Relaxed surfaces of Ba2ZnAs2 (Ibam)

Miller indices refer to the conventional cell with roughly a = 13.4 Å, b = 6.9 Å, c = 6.6 Å. A slab's termination, or an adsorbate's site, needn't be the most stable one. Unless it was free, the lattice is the bulk crystal's, which may come from another functional.

A (100) slab (8 As, 8 Ba and 4 Zn atoms), relaxed in r2SCAN:
20
Lattice="6.5847 0 0 0 6.9121 0 0 0 26.3017" pbc="T T F"
Ba 3.292 1.447 7.94
Ba 0 5.466 7.94
As 0 2.032 8.362
As 3.292 4.88 8.362
Zn 1.646 3.456 9.794
Zn 4.939 3.456 9.794
As 3.292 2.06 11.216
As 0 4.852 11.216
Ba 0 1.348 11.65
Ba 3.292 5.564 11.65
Ba 3.292 2.108 14.651
Ba 0 4.804 14.651
As 0 1.396 15.086
As 3.292 5.516 15.086
Zn 1.646 0 16.508
Zn 4.939 0 16.508
As 3.292 1.424 17.94
As 0 5.489 17.94
Ba 0 2.009 18.362
Ba 3.292 4.903 18.362

A (110) slab (12 As, 12 Ba and 6 Zn atoms), relaxed in r2SCAN:
30
Lattice="6.5847 0 0 3.2924 7.5873 0 0 0 33.5379" pbc="T T F"
Ba 6.585 0.598 8.116
As 3.292 0.58 8.773
Ba 6.585 5.013 9.679
As 3.292 5.715 10.092
Zn 4.977 7.582 10.699
Zn 8.193 7.582 10.699
As 6.585 1.937 11.156
Ba 3.292 2.673 11.471
As 6.585 6.901 12.568
Ba 3.292 6.847 13.378
Ba 6.585 3.826 14.052
As 3.292 3.784 14.859
Ba 3.292 0.532 15.75
As 6.585 1.227 16.203
Zn 1.652 3.149 16.769
Zn 4.933 3.149 16.769
As 6.585 5.071 17.335
Ba 3.292 5.765 17.788
As 3.292 2.513 18.679
Ba 6.585 2.471 19.486
Ba 6.585 7.038 20.16
As 3.292 6.983 20.97
Ba 3.292 3.624 22.067
As 6.585 4.36 22.382
Zn 4.9 6.302 22.839
Zn 8.269 6.302 22.839
As 3.292 0.582 23.446
Ba 6.585 1.284 23.859
As 3.292 5.717 24.765
Ba 6.585 5.699 25.422

A (310) slab (12 As, 12 Ba and 6 Zn atoms), relaxed in r2SCAN:
30
Lattice="6.5847 0 0 3.2924 12.3742 0 0 0 28.7692" pbc="T T F"
Ba 3.292 6.237 8.1
As 6.585 6.347 8.744
As 3.292 8.654 10.248
Ba 6.585 9.365 10.196
Zn 4.955 6.69 10.718
Zn 8.214 6.69 10.718
Ba 6.585 3.949 10.98
As 3.292 4.761 11.019
Ba 3.292 11.56 11.824
As 6.585 11.886 12.436
As 6.585 7.036 12.668
Ba 3.292 7.36 13.406
Ba 3.292 2.742 13.712
As 6.585 1.922 13.83
Zn 1.712 0 14.385
Zn 4.872 0 14.385
As 3.292 10.452 14.94
Ba 6.585 9.632 15.058
Ba 6.585 5.014 15.364
As 3.293 5.338 16.101
As 3.292 0.488 16.334
Ba 6.585 0.814 16.945
As 6.585 7.613 17.75
Ba 3.292 8.425 17.789
Zn 1.663 5.685 18.051
Zn 4.922 5.685 18.051
As 6.585 3.721 18.521
Ba 3.293 3.009 18.573
As 3.293 6.028 20.025
Ba 6.585 6.137 20.669

A (210) slab (20 As, 20 Ba and 10 Zn atoms), relaxed in r2SCAN:
50
Lattice="6.5847 0 0 0 19.3287 0 0 0 31.0657" pbc="T T F"
Ba 3.292 7.347 8.186
As 0 7.335 8.836
Ba 0 19.126 10.529
Ba 0 4.542 10.566
As 3.292 5.331 10.755
Zn 1.628 7.275 10.84
Zn 4.957 7.275 10.84
As 3.292 9.295 10.767
Ba 0 10 10.848
As 3.292 19.312 11.161
As 0 7.22 12.825
Ba 3.292 11.849 12.856
As 0 2.048 12.96
Ba 3.292 2.85 13.028
Ba 3.292 16.619 13.015
Zn 1.689 0.06 13.173
Zn 4.896 0.06 13.173
As 0 17.421 13.201
As 0 12.057 13.524
Ba 3.292 7.397 13.601
Ba 0 4.718 15.128
As 3.292 0.038 15.167
As 3.292 14.122 15.389
Ba 0 14.946 15.448
Zn 1.583 12.136 15.533
Zn 5.001 12.136 15.533
Ba 0 9.327 15.618
As 3.292 10.15 15.677
Ba 0 0.226 15.938
As 3.292 4.906 15.899
As 0 12.216 17.542
Ba 3.292 16.875 17.465
Zn 1.689 4.883 17.893
Zn 4.896 4.883 17.893
As 0 6.851 17.865
Ba 3.292 2.093 18.038
As 0 2.896 18.106
Ba 3.292 7.654 18.05
Ba 3.292 12.424 18.21
As 0 17.053 18.241
As 3.292 4.961 19.905
Ba 0 14.272 20.218
Zn 1.628 16.998 20.225
Zn 4.957 16.998 20.225
As 3.292 14.977 20.299
As 3.292 18.942 20.311
Ba 0 0.401 20.5
Ba 0 5.146 20.537
As 0 16.937 22.229
Ba 3.292 16.925 22.88
